Relaxed point defects in Li3Al3SiTe4Se4 (P2)

Each is one defect in a periodic cell, named by the atoms that it adds and removes. Nearby atoms may have rearranged, and its site needn't be the most stable one. Unless it was free, the lattice is the bulk crystal's, which may come from another functional.

Se in place of one Al atom (Al11Li12Se17Si4Te16, charge +1), relaxed in r2SCAN+rVV10:
60
Lattice="0.082 10.6853 6.2635 -0.082 10.6853 -6.2635 -11.9422 0 6.2712" pbc="T T T"
Se -1.541 9.559 -4.492
Al -0.123 8.195 -3.127
Al -3.039 10.843 -3.13
Se -4.536 9.545 -1.795
Te -1.584 6.724 -1.564
Te -1.527 12.35 -1.624
Se -4.518 14.664 -1.324
Li -5.925 10.771 -0.06
Si -3.007 2.808 -0.002
Al -5.997 5.351 0.018
Al -0.018 5.353 -0.023
Li -9.051 8.387 -0.031
Li -3.011 8.459 0
Si -3.009 13.569 0
Al -0.016 16.039 0.021
Li -0.097 10.774 0.065
Se -1.457 3.921 1.298
Se -7.537 14.735 1.32
Se -1.5 14.664 1.325
Te -4.496 1.636 1.633
Te -4.436 6.721 1.564
Te -10.541 6.771 1.612
Se -7.306 9.442 1.629
Te -4.49 12.349 1.623
Te -4.502 17.44 1.57
Te -10.611 12.556 1.709
Se -1.482 9.543 1.795
Li -8.976 5.09 3.135
Al -5.895 8.195 3.127
Al 0.021 8.238 3.143
Se -8.982 10.829 3.137
Al -2.978 10.842 3.13
Li -3.017 15.696 3.113
Li -8.98 15.824 3.135
Al -5.956 18.924 3.121
Li -2.917 5.009 3.15
Se -4.476 9.559 4.492
Se -10.656 9.447 4.643
Te -1.437 12.319 4.627
Te -7.349 12.55 4.56
Te -7.501 1.647 4.7
Te -7.42 6.773 4.663
Te -1.432 6.752 4.692
Te -7.405 17.45 4.694
Se -10.465 4.004 4.922
Se -4.476 14.604 4.962
Se -10.421 14.738 4.956
Al -5.92 5.353 6.245
Li -5.95 10.739 6.247
Li -11.926 0.056 6.29
Si -8.953 2.95 6.266
Li -8.913 8.392 6.3
Li -2.925 8.43 6.262
Si -8.928 13.628 6.269
Se -7.413 14.686 7.607
Te -10.472 6.765 7.84
Te -10.379 12.331 7.841
Se -7.384 9.564 8.052
Al -8.897 10.845 9.4
Se -10.412 9.565 10.747

Se in place of one Al atom (Al11Li12Se17Si4Te16, charge +2, atomic moments summing to 0.6 μB), relaxed in r2SCAN+rVV10:
60
Lattice="0.082 10.6853 6.2635 -0.082 10.6853 -6.2635 -11.9422 0 6.2712" pbc="T T T"
Se -1.565 9.56 -4.518
Al -0.082 8.23 -3.219
Al -3.021 10.856 -3.11
Se -4.556 9.606 -1.775
Te -1.542 12.375 -1.587
Te -1.522 6.914 -1.515
Se -4.576 14.63 -1.262
Si -2.881 2.77 -0.066
Al -5.919 5.288 0
Li -9.076 8.358 -0.044
Li -5.984 10.759 0.014
Al -6.065 15.998 0.045
Al -0.074 16.034 0.011
Li -3.126 8.47 0.065
Li -0.094 10.743 0.051
Si -3.054 13.559 0.06
Se -1.228 3.897 1.227
Se -7.647 14.706 1.358
Se -1.531 14.675 1.357
Te -4.395 1.724 1.63
Te -4.387 6.598 1.633
Te -10.539 6.726 1.583
Te -4.548 17.442 1.584
Se -7.332 9.308 1.666
Te -4.526 12.338 1.679
Te -10.914 12.743 1.683
Se -1.512 9.526 1.78
Li -8.854 5.065 3.038
Se -9.014 10.862 3.038
Al -0.01 8.226 3.129
Al -2.987 10.821 3.137
Li -2.924 15.856 3.13
Al -5.951 18.959 3.147
Li -2.874 4.76 3.194
Al -5.854 8.11 3.175
Li -8.991 15.914 3.171
Se -10.514 9.529 4.5
Se -4.483 9.551 4.511
Te -1.471 6.697 4.631
Te -1.355 12.262 4.567
Te -7.483 12.404 4.603
Te -7.432 6.735 4.682
Te -7.628 1.609 4.816
Se -10.452 4.126 4.797
Te -7.341 17.457 4.752
Se -4.299 14.645 4.937
Se -10.458 14.759 4.942
Al -11.843 5.485 6.174
Li -2.939 8.376 6.236
Li -11.93 0.028 6.277
Si -9.105 3.023 6.257
Li -8.813 8.476 6.287
Li -5.889 10.752 6.312
Si -9.031 13.601 6.26
Se -7.358 14.536 7.507
Te -10.404 6.868 7.816
Te -10.448 12.338 7.874
Se -7.366 9.624 8.093
Al -8.944 10.844 9.419
Se -10.434 9.518 10.749

Se in place of one Si atom (Al12Li12Se17Si3Te16, charge +2), relaxed in r2SCAN+rVV10:
60
Lattice="0.082 10.6853 6.2635 -0.082 10.6853 -6.2635 -11.9422 0 6.2712" pbc="T T T"
Se -1.509 9.613 -4.475
Al -0.058 8.243 -3.122
Al -3.048 10.87 -3.132
Se -4.588 9.614 -1.788
Te -1.581 6.81 -1.583
Te -1.482 12.305 -1.621
Se -4.44 14.704 -1.378
Si -2.941 13.608 -0.055
Al -0.133 5.334 -0.031
Al -6.025 5.368 -0.005
Li -9.02 8.383 0.006
Li -3.022 8.509 0.015
Al -5.874 16.022 0.029
Si -3.068 2.923 0.055
Li -6.053 10.625 0.065
Se -1.49 14.688 1.326
Se -1.572 4.022 1.38
Se -7.172 14.48 1.447
Te -4.436 12.312 1.528
Te -4.528 1.625 1.623
Te -10.527 6.775 1.614
Te -4.538 6.819 1.555
Te -4.431 17.49 1.591
Te -10.59 12.3 1.693
Se -7.533 9.522 1.832
Se -1.428 9.555 1.799
Li -9.079 5.036 3.145
Li -2.964 5.237 3.133
Al -2.964 10.829 3.133
Li -8.867 15.714 3.129
Li -2.962 15.758 3.137
Al -5.957 18.929 3.124
Al -6.011 8.197 3.162
Al -8.974 10.829 3.209
Se -10.518 9.568 4.52
Se -4.5 9.558 4.47
Te -7.36 1.609 4.581
Te -7.457 12.38 4.645
Te -1.39 6.814 4.714
Te -1.49 12.314 4.732
Te -7.43 17.461 4.661
Se -10.778 3.799 4.826
Te -7.437 6.669 4.776
Se -10.428 14.718 4.945
Se -4.441 14.689 4.942
Li -5.935 10.73 6.217
Se -8.929 2.912 6.271
Li -8.94 8.421 6.27
Li -2.909 8.504 6.252
Li -11.936 10.728 6.325
Si -8.936 13.607 6.27
Al -11.928 16.05 6.281
Se -7.443 14.719 7.593
Te -10.434 6.664 7.764
Te -10.416 12.381 7.896
Se -7.358 9.568 8.019
Al -8.902 10.829 9.331
Al -11.859 8.192 9.377
Se -10.342 9.521 10.708
Li -11.816 10.631 12.476

Se in place of one Si atom (Al12Li12Se17Si3Te16, charge +1, atomic moments summing to 0.6 μB), relaxed in r2SCAN+rVV10:
60
Lattice="0.082 10.6853 6.2635 -0.082 10.6853 -6.2635 -11.9422 0 6.2712" pbc="T T T"
Se -1.511 9.61 -4.469
Al -0.063 8.247 -3.113
Al -3.047 10.877 -3.13
Se -4.583 9.61 -1.793
Te -1.586 6.816 -1.579
Te -1.481 12.323 -1.63
Se -4.438 14.695 -1.336
Si -3.063 2.878 0.024
Al -0.115 5.34 -0.039
Li -9.019 8.398 0.006
Li -3.031 8.511 0.017
Si -2.952 13.564 -0.019
Al -5.897 16.026 0.041
Li -6.041 10.654 0.061
Se -1.574 4.009 1.339
Se -1.485 14.676 1.331
Se -7.216 14.604 1.495
Te -4.532 1.636 1.634
Te -10.537 6.785 1.605
Te -4.533 6.807 1.562
Te -4.435 12.289 1.571
Te -4.427 17.498 1.585
Te -10.604 12.302 1.7
Se -7.528 9.532 1.827
Se -1.425 9.538 1.797
Li -9.061 5.058 3.137
Li -2.963 5.19 3.133
Al -2.964 10.804 3.134
Li -8.894 15.744 3.138
Li -2.963 15.761 3.135
Al -5.95 18.931 3.116
Al -6.016 8.199 3.16
Al -8.996 10.826 3.203
Se -10.501 9.537 4.535
Se -4.502 9.537 4.47
Te -7.347 1.613 4.576
Te -7.462 12.36 4.641
Te -7.428 6.664 4.743
Te -1.395 6.805 4.707
Te -1.495 12.293 4.697
Te -7.417 17.471 4.672
Se -10.739 3.917 4.779
Se -4.444 14.678 4.936
Se -10.425 14.717 4.953
Li -5.93 10.727 6.232
Se -8.934 2.942 6.269
Li -8.937 8.368 6.268
Li -2.899 8.507 6.251
Li -11.94 10.729 6.306
Si -8.933 13.59 6.269
Al -11.938 16.041 6.283
Al -5.932 16.043 6.257
Se -7.445 14.718 7.587
Te -10.444 6.664 7.795
Te -10.404 12.36 7.896
Se -7.371 9.534 8.001
Al -8.874 10.824 9.335
Al -11.856 8.198 9.379
Se -10.344 9.533 10.71
Li -11.83 10.659 12.477

Te in place of one Li atom (Al12Li11Se16Si4Te17, charge +1), loosely relaxed in r2SCAN+rVV10:
60
Lattice="0.082 10.6853 6.2635 -0.082 10.6853 -6.2635 -11.9422 0 6.2712" pbc="T T T"
Se -1.599 9.59 -4.478
Al -0.137 8.191 -3.206
Al -3.12 10.837 -3.095
Se -4.485 9.504 -1.629
Te -1.612 12.394 -1.638
Te -1.494 6.8 -1.509
Te -1.563 17.475 -1.47
Se -4.536 14.736 -1.278
Li -0.34 10.575 -0.105
Al -0.005 5.308 0.029
Li -9.015 8.399 0.014
Li -6.03 10.779 -0.016
Si -3.048 13.582 0.044
Al -0.063 15.999 0.045
Si -3.017 2.864 0.06
Al -6.051 5.297 0.098
Al -5.999 16.08 0.076
Li -3.037 8.325 0.162
Se -7.565 14.745 1.278
Se -1.529 3.997 1.355
Se -1.461 14.574 1.383
Te -10.541 12.439 1.507
Te -4.54 1.622 1.612
Te -10.551 6.765 1.569
Te -4.601 6.707 1.72
Te -4.516 12.348 1.651
Te -4.42 17.382 1.66
Se -7.498 9.591 1.759
Se -1.497 9.507 1.861
Al -8.936 11.051 2.982
Li -2.929 5.074 3.202
Li -9 5.219 3.175
Al 0.016 8.133 3.157
Al -6.007 8.331 3.165
Al -2.984 10.868 3.172
Li -8.983 15.617 3.207
Li -2.876 15.679 3.225
Al -5.813 18.756 3.334
Se -10.654 9.826 4.213
Te -7.385 12.652 4.391
Se -4.53 9.623 4.524
Te -7.465 1.758 4.616
Te -1.457 12.35 4.671
Te -7.452 17.361 4.74
Se -10.484 4.039 4.842
Te -7.475 6.908 4.804
Se -10.531 14.644 4.967
Se -4.42 14.715 5.03
Li -6.082 10.884 6.115
Si -8.882 13.612 6.132
Si -8.975 2.982 6.189
Te -8.795 9.346 6.199
Li 0.063 10.702 6.245
Li -3.013 8.493 6.31
Te -10.135 11.776 7.471
Se -7.527 14.636 7.644
Te -10.485 6.574 7.985
Se -7.047 9.677 8.361
Al -8.832 10.769 9.569
Se -10.405 9.485 10.771

Te in place of one Li atom (Al12Li11Se16Si4Te17, charge +3), loosely relaxed in r2SCAN+rVV10:
60
Lattice="0.082 10.6853 6.2635 -0.082 10.6853 -6.2635 -11.9422 0 6.2712" pbc="T T T"
Se -1.627 9.579 -4.602
Al -0.233 8.097 -3.358
Al -3.05 10.857 -3.133
Te -1.626 6.748 -1.664
Se -4.47 9.577 -1.662
Te -1.567 12.461 -1.707
Se -4.548 14.796 -1.253
Al -0.034 5.384 -0.187
Li -0.391 10.596 -0.203
Li -0.042 0.14 0.006
Si -2.994 2.918 -0.002
Li -9.018 8.396 0.001
Li -5.972 10.824 -0.007
Si -3.021 13.602 0
Li -3.097 8.259 0.135
Al -5.981 16.072 0.185
Se -1.466 4.109 1.253
Se -1.402 14.607 1.281
Se -7.571 14.759 1.407
Te -4.506 12.433 1.648
Te -10.526 12.478 1.603
Te -4.45 1.777 1.703
Te -4.657 6.606 1.736
Se -7.457 9.56 1.696
Te -4.387 17.431 1.663
Se -1.541 9.558 1.788
Al -9.013 10.865 2.914
Li -2.967 4.94 3.131
Li -8.959 5.19 3.109
Al -5.947 8.356 3.124
Al 0.015 8.354 3.137
Al -2.967 10.944 3.13
Li -2.964 15.498 3.132
Li -9.001 15.872 3.159
Al -5.782 18.781 3.355
Se -10.742 9.662 4.167
Te -1.279 6.607 4.524
Se -4.391 9.559 4.475
Te -1.43 12.432 4.613
Te -7.427 1.79 4.664
Te -7.434 6.97 4.824
Te -7.434 17.4 4.76
Se -10.384 4.074 4.861
Te -7.484 11.86 4.854
Se -10.359 14.499 4.881
Se -4.531 14.608 4.98
Li -2.835 8.26 6.128
Al -11.856 15.906 6.192
Si -8.935 2.988 6.265
Te -8.938 9.18 6.265
Si -8.938 13.42 6.267
Al -6.022 15.905 6.339
Li -5.543 10.594 6.465
Te -10.44 6.965 7.71
Te -10.393 11.86 7.678
Se -7.517 14.501 7.652
Te -10.442 17.402 7.769
Se -7.133 9.661 8.364
Al -8.862 10.865 9.618
Se -10.418 9.561 10.836

Te in place of one Li atom (Al12Li11Se16Si4Te17, charge -1), relaxed in r2SCAN+rVV10:
60
Lattice="0.082 10.6853 6.2635 -0.082 10.6853 -6.2635 -11.9422 0 6.2712" pbc="T T T"
Se -1.829 8.682 -3.783
Al -3.006 10.876 -3.448
Se -4.609 9.693 -1.927
Te -1.514 12.27 -1.733
Te -1.332 6.515 -1.387
Se -4.47 14.7 -1.377
Li -2.973 8.491 -0.232
Li -6.031 10.665 -0.053
Si -2.98 13.513 -0.11
Si -3.153 3.001 -0.012
Al -6.054 5.478 -0.046
Li -9.18 8.608 -0.008
Se -1.497 14.632 1.247
Se -7.467 14.648 1.322
Se -1.56 3.867 1.418
Te -4.476 6.866 1.485
Te -10.445 12.189 1.526
Te -4.481 12.306 1.519
Te -4.571 17.414 1.55
Te -4.646 1.846 1.636
Te -10.421 6.687 1.577
Se -7.484 9.548 1.772
Se -1.456 9.544 1.766
Li -2.967 5.178 3.09
Al -5.96 8.26 3.087
Al -8.946 10.859 3.143
Al -2.967 10.866 3.082
Li -2.872 15.837 3.078
Al -5.986 18.982 3.082
Li -8.968 4.962 3.15
Li -8.865 15.779 3.162
Al -11.722 7.976 3.399
Se -4.492 9.586 4.435
Te -7.391 1.634 4.596
Te -7.392 6.7 4.604
Se -10.367 9.54 4.587
Te -7.407 12.381 4.603
Te -1.546 12.545 4.555
Te -1.365 6.755 4.674
Te -7.493 17.607 4.696
Se -10.413 14.687 4.884
Se -4.458 14.873 4.873
Se -10.373 3.937 5.034
Al -5.932 5.293 6.228
Li -2.993 8.367 6.157
Li -5.892 10.798 6.25
Si -8.904 13.596 6.208
Si -8.858 2.781 6.289
Li -8.872 8.295 6.269
Li -11.937 10.758 6.267
Al -11.907 16.004 6.251
Al -11.855 5.135 6.491
Te -1.387 10.466 6.768
Se -7.437 14.765 7.518
Te -10.387 6.724 7.927
Se -7.389 9.559 7.935
Te -10.367 12.397 7.853
Al -8.858 10.846 9.33
Al -11.852 8.288 9.415
Se -10.447 9.728 10.68

Te in place of one Li atom (Al12Li11Se16Si4Te17, charge -3), relaxed in r2SCAN+rVV10:
60
Lattice="0.082 10.6853 6.2635 -0.082 10.6853 -6.2635 -11.9422 0 6.2712" pbc="T T T"
Se -1.566 9.611 -4.546
Al -3.016 10.917 -3.15
Te -1.382 6.79 -1.573
Se -4.258 9.533 -1.601
Te -1.46 12.381 -1.631
Se -4.443 14.762 -1.438
Te -1.546 17.718 -1.333
Li -5.982 10.791 -0.132
Si -2.991 13.611 -0.078
Al -0.006 16.028 -0.053
Li -9.023 8.374 0.025
Al -0.029 5.269 0.056
Li -2.841 8.324 0.097
Se -1.708 3.9 1.142
Se -1.531 14.707 1.289
Se -7.463 14.936 1.331
Te -4.508 6.688 1.512
Te -4.47 12.368 1.518
Te -10.513 6.687 1.593
Te -4.449 17.518 1.606
Se -7.439 9.602 1.659
Te -10.412 12.541 1.677
Se -1.43 9.505 1.787
Li -8.692 17.063 2.081
Al -11.979 8.284 2.996
Al -5.927 8.281 2.998
Al -2.967 10.808 3.016
Al -8.928 10.92 3.037
Li -8.871 5.133 3.159
Li -2.666 5.243 3.164
Li -2.92 15.805 3.161
Al -5.763 18.985 3.347
Se -10.542 9.671 4.193
Se -4.558 9.666 4.354
Te -1.469 12.337 4.502
Te -7.59 1.656 4.673
Te -7.358 6.939 4.705
Te -7.408 17.458 4.654
Se -4.534 14.617 4.774
Te -7.506 12.045 4.938
Se -10.367 4.143 4.971
Se -10.288 14.691 5.042
Si -3.053 13.441 6.102
Al -5.823 5.425 6.197
Li -7.511 9.465 6.166
Al -5.947 15.938 6.196
Li -11.929 0.228 6.338
Si -8.855 3.026 6.287
Li -3.125 8.725 6.303
Li -11.666 10.646 6.401
Si -8.958 13.513 6.444
Te -9.823 8.712 7.458
Te -4.449 12.055 7.633
Se -7.335 14.644 7.654
Te -10.441 12.519 8.164
Se -6.776 10.052 8.529
Te -11.176 5.662 8.72
Al -9.039 10.534 9.289
Al -11.707 8.194 9.356
Se -10.455 9.548 10.988

Te in place of one Li atom (Al12Li11Se16Si4Te17, charge +2, atomic moments summing to 0.6 μB), loosely relaxed in r2SCAN+rVV10:
60
Lattice="0.082 10.6853 6.2635 -0.082 10.6853 -6.2635 -11.9422 0 6.2712" pbc="T T T"
Se -1.635 9.541 -4.612
Al -0.241 8.081 -3.336
Al -3.022 10.841 -3.135
Te -1.617 6.7 -1.656
Se -4.491 9.568 -1.715
Te -1.519 12.38 -1.658
Se -4.518 14.726 -1.303
Al -0.022 5.359 -0.139
Li -0.009 0.084 -0.001
Si -2.986 2.898 -0.012
Li -9.021 8.401 -0.001
Li -3.011 8.367 0.045
Li -5.988 10.749 0.017
Li -0.089 10.782 0.002
Si -3.011 13.566 -0.025
Al -5.983 16.011 0.091
Se -1.47 4.064 1.269
Se -1.476 14.675 1.258
Se -7.528 14.718 1.408
Te -4.552 6.688 1.607
Te -10.513 12.442 1.619
Te -4.49 12.381 1.626
Te -4.459 17.446 1.602
Te -4.427 1.747 1.693
Se -7.474 9.524 1.751
Se -1.475 9.576 1.76
Al -9.045 10.816 2.96
Li -2.977 5 3.103
Li -8.983 5.096 3.09
Al -5.939 8.26 3.122
Al -2.953 10.898 3.115
Li -3.023 15.581 3.1
Li -8.971 15.86 3.133
Al -5.843 18.822 3.286
Se -10.798 9.653 4.192
Te -1.325 6.661 4.543
Se -4.417 9.543 4.455
Te -1.428 12.38 4.625
Te -7.414 1.739 4.709
Te -7.388 6.746 4.687
Te -7.43 17.414 4.738
Se -10.39 4.039 4.907
Se -10.356 14.568 4.9
Se -4.512 14.571 4.94
Te -7.657 11.789 5.009
Li -2.878 8.289 6.133
Al -11.893 15.946 6.181
Si -8.917 2.959 6.287
Te -9.005 9.186 6.285
Al -5.953 15.941 6.284
Li -5.568 10.611 6.429
Si -9.014 13.505 6.389
Se -7.442 14.579 7.622
Te -10.426 6.885 7.724
Te -10.449 17.395 7.78
Te -10.523 12.355 8.018
Se -7.185 9.72 8.318
Al -11.899 8.322 9.381
Al -8.911 10.954 9.552
Se -10.39 9.554 10.787

Te in place of one Li atom (Al12Li11Se16Si4Te17, charge -2, atomic moments summing to 0.5 μB), relaxed in r2SCAN+rVV10:
60
Lattice="0.082 10.6853 6.2635 -0.082 10.6853 -6.2635 -11.9422 0 6.2712" pbc="T T T"
Se -1.823 9.256 -4.097
Al -3.248 10.791 -2.932
Se -4.68 9.415 -1.594
Te -1.56 12.28 -1.59
Te -1.438 6.576 -1.538
Se -4.491 14.766 -1.338
Li -2.992 8.238 -0.013
Li -9.091 8.502 -0.037
Li -6.11 10.728 0.007
Si -3.036 13.579 -0.038
Al -6.003 16.057 0.018
Si -2.893 2.501 0.087
Li -0.009 10.716 0.051
Se -1.58 14.805 1.245
Se -7.457 14.674 1.337
Se -1.416 3.84 1.381
Te -4.511 12.312 1.536
Te -4.538 6.693 1.589
Te -10.54 6.796 1.571
Te -10.411 12.225 1.564
Te -4.508 17.483 1.575
Se -1.468 9.429 1.715
Se -7.489 9.507 1.775
Te -4.612 1.691 1.901
Li -2.906 5.019 3.039
Al -2.831 10.924 3.028
Li -8.964 5.136 3.127
Al -5.913 8.279 3.102
Al -8.934 10.846 3.144
Li -8.973 15.737 3.111
Li -3.078 15.659 3.215
Al -6.024 18.889 3.152
Al -11.961 8.167 3.272
Te -1.205 12.748 3.875
Se -4.435 9.667 4.386
Se -10.462 9.566 4.524
Te -7.395 1.682 4.585
Te -1.387 6.762 4.634
Te -7.397 12.313 4.647
Te -7.384 6.806 4.675
Te -7.509 17.44 4.694
Se -10.45 14.649 4.906
Se -10.318 4.011 4.99
Se -4.417 14.603 5.055
Li -2.875 8.552 6.143
Te -1.277 10.961 6.062
Si -8.908 13.555 6.223
Al -11.918 16.042 6.217
Al -5.927 15.975 6.2
Si -8.857 2.823 6.287
Li -8.916 8.408 6.269
Li -5.802 10.794 6.331
Al -11.916 5.188 6.358
Se -7.482 14.729 7.562
Te -10.411 6.735 7.833
Te -10.385 12.37 7.855
Se -7.354 9.546 7.994
Al -8.85 10.847 9.347
Al -11.835 8.258 9.384
Se -10.356 9.609 10.676

Te in place of one Al atom (Al11Li12Se16Si4Te17, charge +3), loosely relaxed in r2SCAN+rVV10:
60
Lattice="0.082 10.6853 6.2635 -0.082 10.6853 -6.2635 -11.9422 0 6.2712" pbc="T T T"
Se -1.601 9.545 -4.584
Al -0.137 8.18 -3.306
Al -3.004 10.797 -3.098
Te -1.616 6.809 -1.657
Se -4.531 9.578 -1.74
Te -1.507 12.344 -1.629
Se -4.602 14.573 -1.257
Li -9.139 8.535 -0.065
Li -3.026 8.459 0.012
Li -5.989 10.718 0.034
Li -0.028 10.703 -0.033
Si -3.013 13.522 0.012
Al -6.079 15.913 0.098
Al -6.051 5.439 0.194
Se -1.265 3.929 1.158
Se -1.437 14.595 1.278
Se -7.771 14.665 1.341
Se -7.446 4.054 1.552
Te -4.51 12.333 1.647
Te -11.185 12.896 1.568
Te -4.382 6.735 1.661
Se -1.492 9.564 1.74
Te -4.55 17.281 1.694
Te -4.436 1.707 1.751
Se -7.411 9.389 1.832
Li -8.952 5.328 3.104
Al -0.034 8.206 3.072
Al -3.005 10.789 3.105
Te -8.955 11.018 3.114
Li -2.962 15.524 3.09
Li -8.978 16.023 3.149
Li -2.969 4.792 3.212
Al -5.911 18.896 3.204
Al -5.832 8.142 3.314
Se -10.489 9.417 4.45
Te -1.47 12.376 4.501
Te -1.401 6.589 4.575
Se -4.394 9.531 4.597
Se -10.512 4.129 4.656
Te -6.922 12.739 4.661
Te -7.403 6.758 4.794
Te -7.409 17.546 4.842
Te -7.721 1.532 4.906
Se -10.228 14.669 4.93
Se -4.621 14.576 5.065
Al -11.86 5.516 6.042
Si -9.229 3.056 6.185
Li -0.018 10.747 6.164
Si -2.929 13.365 6.238
Al -11.896 15.925 6.189
Li -2.92 8.151 6.274
Li -8.79 8.531 6.342
Si -8.715 13.682 6.328
Li -5.83 10.735 6.369
Te -10.445 6.879 7.717
Te -10.225 12.222 7.675
Te -10.463 17.458 7.734
Se -7.291 9.568 8.131
Al -8.911 10.79 9.402
Se -10.507 9.549 10.684

Te in place of one Al atom (Al11Li12Se16Si4Te17, charge +1), loosely relaxed in r2SCAN+rVV10:
60
Lattice="0.082 10.6853 6.2635 -0.082 10.6853 -6.2635 -11.9422 0 6.2712" pbc="T T T"
Se -1.539 9.567 -4.482
Al -0.177 8.174 -3.089
Al -3.041 10.848 -3.131
Se -4.526 9.539 -1.798
Te -1.648 6.673 -1.584
Te -1.536 12.371 -1.631
Se -4.526 14.666 -1.327
Li -9.023 8.356 -0.064
Li -5.876 10.817 -0.099
Si -3.008 2.803 0.001
Al -5.977 5.355 0.042
Al -0.04 5.36 -0.043
Li -3.01 8.44 0.001
Si -3.009 13.586 0
Al -0.01 16.054 0.031
Li -0.141 10.819 0.1
Se -1.454 3.915 1.288
Se -7.556 14.748 1.287
Se -1.491 14.667 1.326
Se -7.18 9.372 1.503
Te -4.501 1.635 1.637
Te -4.371 6.67 1.584
Te -10.555 6.813 1.622
Te -4.483 12.371 1.632
Te -4.501 17.444 1.561
Te -10.669 12.619 1.663
Se -1.491 9.539 1.797
Li -8.978 5.162 3.135
Al -5.841 8.173 3.089
Al 0.014 8.233 3.144
Te -8.985 10.747 3.131
Al -2.976 10.848 3.131
Li -3.054 15.654 3.089
Li -8.979 15.801 3.135
Al -5.951 18.919 3.121
Li -2.881 4.966 3.174
Se -4.477 9.567 4.482
Te -1.436 12.321 4.626
Te -7.295 12.612 4.611
Te -7.509 1.65 4.692
Te -7.406 6.812 4.653
Te -1.436 6.754 4.701
Te -7.382 17.417 4.681
Se -10.78 9.375 4.769
Se -10.468 4.051 4.881
Se -4.479 14.598 4.974
Se -10.407 14.747 4.979
Si -8.974 2.975 6.225
Al -5.924 5.369 6.233
Li -11.932 0.052 6.283
Li -8.938 8.358 6.334
Li -2.925 8.445 6.263
Li -5.945 10.731 6.254
Si -8.905 13.666 6.309
Se -7.406 14.731 7.656
Te -10.365 12.336 7.842
Te -10.494 6.731 7.856
Se -7.388 9.554 8.053
Al -8.899 10.837 9.401
Se -10.41 9.553 10.747

Te in place of one Al atom (Al11Li12Se16Si4Te17, charge +2, atomic moments summing to 0.6 μB), loosely relaxed in r2SCAN+rVV10:
60
Lattice="0.082 10.6853 6.2635 -0.082 10.6853 -6.2635 -11.9422 0 6.2712" pbc="T T T"
Se -1.585 9.571 -4.546
Al -0.174 8.171 -3.238
Al -3.037 10.84 -3.119
Se -4.535 9.567 -1.768
Te -1.612 6.765 -1.607
Te -1.526 12.355 -1.628
Se -4.557 14.627 -1.294
Li -9.09 8.43 -0.072
Si -2.993 2.786 -0.011
Li -3.026 8.461 0.01
Li -5.945 10.743 -0.007
Li -0.077 10.738 0.013
Si -3.016 13.554 0.01
Al -6.021 15.984 0.05
Al -0.01 15.991 -0.039
Al -6.005 5.39 0.105
Se -1.371 3.93 1.227
Se -1.474 14.635 1.306
Se -7.636 14.703 1.327
Te -4.388 6.717 1.622
Te -4.5 12.348 1.643
Te -10.868 12.703 1.629
Te -4.509 17.37 1.639
Te -4.465 1.697 1.685
Se -7.32 9.337 1.701
Se -1.492 9.557 1.769
Li -8.964 5.249 3.121
Al -0.013 8.22 3.106
Al -2.978 10.837 3.125
Te -8.985 10.911 3.1
Li -2.996 15.597 3.121
Li -8.984 15.92 3.139
Li -2.923 4.852 3.151
Al -5.826 8.146 3.236
Al -5.929 18.913 3.159
Se -4.435 9.568 4.546
Te -1.438 6.673 4.62
Se -10.611 9.376 4.558
Te -1.439 12.364 4.571
Te -7.163 12.64 4.648
Te -7.397 6.775 4.742
Te -7.587 1.584 4.792
Se -10.471 4.081 4.794
Te -7.393 17.481 4.756
Se -10.347 14.71 4.946
Se -4.512 14.62 5.018
Si -9.068 3 6.221
Al -11.926 5.421 6.15
Li 0.039 10.741 6.21
Li -2.927 8.302 6.261
Li -8.856 8.447 6.338
Li -5.879 10.743 6.328
Si -8.852 13.67 6.315
Se -7.4 14.732 7.71
Te -10.467 6.813 7.779
Te -10.325 12.275 7.77
Te -10.481 17.464 7.795
Se -7.341 9.565 8.091
Al -8.906 10.817 9.403
Se -10.457 9.546 10.715

Te in place of one Si atom (Al12Li12Se16Si3Te17, charge +2), loosely relaxed in r2SCAN+rVV10:
60
Lattice="0.082 10.6853 6.2635 -0.082 10.6853 -6.2635 -11.9422 0 6.2712" pbc="T T T"
Li -0.08 10.674 -6.143
Se -1.559 9.417 -4.467
Al -3.043 10.729 -3.153
Al -0.06 8.15 -3.062
Se -4.525 9.439 -1.808
Te -1.363 12.184 -1.725
Te -1.549 6.636 -1.57
Se -4.314 14.731 -1.48
Li -6.032 10.649 -0.115
Si -2.826 13.625 -0.142
Li -9.021 8.416 0.01
Li -2.896 8.476 0.007
Te -9.02 13.322 0.034
Si -3.169 2.924 0.112
Al -0.135 5.344 0.161
Se -7.298 14.686 1.326
Se -1.408 14.655 1.288
Te -4.313 12.258 1.355
Se -1.702 4.05 1.464
Te -4.606 6.95 1.47
Te -4.461 17.331 1.574
Te -4.612 1.517 1.696
Te -10.461 6.771 1.66
Se -7.645 9.741 1.778
Se -1.373 9.582 1.855
Te -10.932 12.438 2.088
Al -6.105 8.345 3.05
Li -9.011 4.984 3.137
Li -2.969 5.512 3.123
Al -2.957 10.855 3.129
Li -2.964 15.58 3.132
Li -8.927 15.678 3.148
Al -5.95 18.848 3.068
Al -9.169 10.84 3.305
Te -7.089 1.748 4.264
Se -4.556 9.6 4.401
Te -7.41 6.69 4.607
Se -10.522 9.407 4.636
Te -7.532 12.392 4.599
Te -7.484 17.467 4.626
Te -1.334 6.937 4.791
Te -1.582 12.285 4.852
Se -10.63 3.994 4.97
Se -4.521 14.652 4.963
Se -10.445 14.757 4.982
Al -5.784 5.346 6.105
Li -3.04 8.48 6.246
Li -6.018 10.732 6.16
Al -5.977 16.108 6.221
Li -8.928 8.21 6.28
Si -8.935 13.629 6.274
Al -11.891 16.119 6.317
Li -11.843 10.718 6.384
Se -7.419 14.746 7.565
Te -10.455 6.684 7.939
Se -7.352 9.436 7.921
Te -10.353 12.397 7.941
Al -8.734 10.841 9.259
Al -11.774 8.332 9.488
Se -10.251 9.728 10.773
